Relaxed structures: RbFeO6I

In RbFeO6I at 5 GPa, every Rb atom was replaced by Na, K or Cs. Each began in the structure of RbFeO6I, and the atoms and the lattice relaxed at 5 GPa within its symmetry.

RbFeO6I (P312), at 5 GPa, spin-polarized, relaxed in r2SCAN (VASP):
{"group": "P312", "cell": {"a": 4.969, "c": 6.008}, "sites": [["Fe", "1d", "1/3", "2/3", 0.5], ["I", "1f", "2/3", "1/3", 0.5], ["O", "6l", 0.0019, 0.3883, 0.678], ["Rb", "1a", 0, 0, 0]]}

RbFeO6I (P312), at 5 GPa, spin-polarized, relaxed in PBEsol (VASP):
{"group": "P312", "cell": {"a": 4.98, "c": 5.939}, "sites": [["Fe", "1d", "1/3", "2/3", 0.5], ["I", "1f", "2/3", "1/3", 0.5], ["O", "6l", 0.0071, 0.3928, 0.6821], ["Rb", "1a", 0, 0, 0]]}

RbFeO6I (P312), at 5 GPa, spin-polarized, relaxed in PBEsol+U (Quantum ESPRESSO) (doubtful):
{"group": "P312", "cell": {"a": 5.097, "c": 5.855}, "sites": [["Fe", "1d", "1/3", "2/3", 0.5], ["I", "1f", "2/3", "1/3", 0.5], ["O", "6l", 0.3926, 0.0081, 0.6863], ["Rb", "1a", 0, 0, 0]]}

RbFeO6I (P312), at 5 GPa, spin-polarized, relaxed in SCAN (GPAW):
{"group": "P312", "cell": {"a": 5.016, "c": 5.991}, "sites": [["Fe", "1d", "1/3", "2/3", 0.5], ["I", "1f", "2/3", "1/3", 0.5], ["O", "6l", 0.0095, 0.3919, 0.6811], ["Rb", "1a", 0, 0, 0]]}

RbFeO6I (P312), at 5 GPa, spin-polarized, relaxed in LDA+U (SIESTA) (doubtful):
{"group": "P312", "cell": {"a": 5.105, "c": 5.682}, "sites": [["Fe", "1d", "1/3", "2/3", 0.5], ["I", "1f", "2/3", "1/3", 0.5], ["O", "6l", 0.0034, 0.3925, 0.6955], ["Rb", "1a", 0, 0, 0]]}

NaFeO6I (P312), at 5 GPa, spin-polarized, relaxed in r2SCAN (VASP):
{"group": "P312", "cell": {"a": 4.946, "c": 4.832}, "sites": [["Fe", "1d", "1/3", "2/3", 0.5], ["I", "1f", "2/3", "1/3", 0.5], ["Na", "1a", 0, 0, 0], ["O", "6l", 0.0014, 0.3784, 0.718]]}

NaFeO6I (P312), at 5 GPa, spin-polarized, relaxed in PBEsol (VASP):
{"group": "P312", "cell": {"a": 4.952, "c": 4.856}, "sites": [["Fe", "1d", "1/3", "2/3", 0.5], ["I", "1f", "2/3", "1/3", 0.5], ["Na", "1a", 0, 0, 0], ["O", "6l", 0.0073, 0.3797, 0.7177]]}

NaFeO6I (P312), at 5 GPa, spin-polarized, relaxed in PBEsol+U (Quantum ESPRESSO) (doubtful):
{"group": "P312", "cell": {"a": 5.066, "c": 4.825}, "sites": [["Fe", "1d", "1/3", "2/3", 0.5], ["I", "1f", "2/3", "1/3", 0.5], ["Na", "1a", 0, 0, 0], ["O", "6l", 0.3812, 0.0082, 0.722]]}

NaFeO6I (P312), at 5 GPa, spin-polarized, relaxed in LDA+U (SIESTA) (doubtful):
{"group": "P312", "cell": {"a": 5.074, "c": 4.617}, "sites": [["Fe", "1d", "1/3", "2/3", 0.5], ["I", "1f", "2/3", "1/3", 0.5], ["Na", "1a", 0, 0, 0], ["O", "6l", 0.0034, 0.3779, 0.7347]]}

KFeO6I (P312), at 5 GPa, spin-polarized, relaxed in r2SCAN (VASP):
{"group": "P312", "cell": {"a": 4.972, "c": 5.611}, "sites": [["Fe", "1d", "1/3", "2/3", 0.5], ["I", "1f", "2/3", "1/3", 0.5], ["K", "1a", 0, 0, 0], ["O", "6l", 0.0017, 0.3877, 0.6903]]}

KFeO6I (P312), at 5 GPa, spin-polarized, relaxed in PBEsol (VASP):
{"group": "P312", "cell": {"a": 4.979, "c": 5.581}, "sites": [["Fe", "1d", "1/3", "2/3", 0.5], ["I", "1f", "2/3", "1/3", 0.5], ["K", "1a", 0, 0, 0], ["O", "6l", 0.007, 0.3914, 0.6932]]}

KFeO6I (P312), at 5 GPa, spin-polarized, relaxed in PBEsol+U (Quantum ESPRESSO) (doubtful):
{"group": "P312", "cell": {"a": 5.097, "c": 5.477}, "sites": [["Fe", "1d", "1/3", "2/3", 0.5], ["I", "1f", "2/3", "1/3", 0.5], ["K", "1a", 0, 0, 0], ["O", "6l", 0.3915, 0.0082, 0.6985]]}

KFeO6I (P312), at 5 GPa, spin-polarized, relaxed in LDA+U (SIESTA) (doubtful):
{"group": "P312", "cell": {"a": 5.116, "c": 5.245}, "sites": [["Fe", "1d", "1/3", "2/3", 0.5], ["I", "1f", "2/3", "1/3", 0.5], ["K", "1a", 0, 0, 0], ["O", "6l", 0.0032, 0.3927, 0.7112]]}

CsFeO6I (P312), at 5 GPa, spin-polarized, relaxed in r2SCAN (VASP):
{"group": "P312", "cell": {"a": 4.963, "c": 6.477}, "sites": [["Cs", "1a", 0, 0, 0], ["Fe", "1d", "1/3", "2/3", 0.5], ["I", "1f", "2/3", "1/3", 0.5], ["O", "6l", 0.002, 0.3877, 0.6652]]}

CsFeO6I (P312), at 5 GPa, spin-polarized, relaxed in PBEsol (VASP):
{"group": "P312", "cell": {"a": 4.978, "c": 6.362}, "sites": [["Cs", "1a", 0, 0, 0], ["Fe", "1d", "1/3", "2/3", 0.5], ["I", "1f", "2/3", "1/3", 0.5], ["O", "6l", 0.0072, 0.3929, 0.6703]]}

CsFeO6I (P312), at 5 GPa, spin-polarized, relaxed in PBEsol+U (Quantum ESPRESSO) (doubtful):
{"group": "P312", "cell": {"a": 5.093, "c": 6.276}, "sites": [["Cs", "1a", 0, 0, 0], ["Fe", "1d", "1/3", "2/3", 0.5], ["I", "1f", "2/3", "1/3", 0.5], ["O", "6l", 0.3921, 0.008, 0.674]]}

CsFeO6I (P312), at 5 GPa, spin-polarized, relaxed in SCAN (GPAW):
{"group": "P312", "cell": {"a": 5.015, "c": 6.409}, "sites": [["Cs", "1a", 0, 0, 0], ["Fe", "1d", "1/3", "2/3", 0.5], ["I", "1f", "2/3", "1/3", 0.5], ["O", "6l", 0.0093, 0.3928, 0.6701]]}
